Relaxed structures: Cmcm Sr2Ta2O7(010) on F-43m ZnSe(110)

1 cell of Sr2Ta2O7(010) on 1 of ZnSe(110), with [100] along [1-10]; the film is strained by +0.9% and −0.8% in the plane and +0.1% along its normal. The learned potential PET-MAD placed the film on the substrate, for up to three pairs of terminations. DFT then relaxed up to 6 Å on each side of the interface, with the rest of the substrate held and the rest of the film rigid, and the same atoms of each slab alone.

The strained slab of Cmcm Sr2Ta2O7(010) alone (28 O, 8 Sr and 8 Ta atoms), relaxed in r2SCAN+rVV10:
44
Lattice="3.9914 0 0 0 5.6447 0 0 0 38.4" pbc="T T F"
O 3.985 4.681 6.79
O 3.985 1.896 6.976
Sr 1.989 3.322 7.287
Ta 3.985 0.397 8.009
O 1.989 0.309 8.347
O 3.984 4.49 9.647
O 3.985 1.594 9.799
Ta 3.985 3.113 10.946
Sr 1.99 0.288 10.953
O 1.989 3.12 11.127
O 3.982 1.699 12.44
O 3.986 4.517 12.435
O 1.988 0.283 13.719
Ta 3.984 0.283 13.927
Sr 1.988 3.106 13.904
O 3.985 1.734 15.15
O 3.982 4.477 15.149
O 1.988 3.106 16.516
Ta 3.984 3.105 16.793
O 3.983 1.758 18.07
O 3.984 4.451 18.073
Sr 1.988 0.282 18.225
Sr 3.984 3.104 20.252
O 1.987 1.627 20.403
O 1.989 4.58 20.409
Ta 1.988 0.284 21.685
O 3.984 0.285 21.962
O 1.989 1.653 23.329
O 1.987 4.558 23.329
Sr 3.984 0.284 24.573
Ta 1.988 3.106 24.551
O 3.984 3.105 24.758
O 1.986 1.699 26.045
O 1.99 4.517 26.041
O 3.984 0.283 27.324
Ta 1.996 0.284 27.526
Sr 0 3.106 27.53
O 1.988 1.73 28.754
O 1.985 4.488 28.76
O 3.985 3.103 30.138
Ta 1.992 3.099 30.483
Sr 3.985 0.27 31.12
O 1.989 1.655 31.594
O 1.99 4.534 31.608
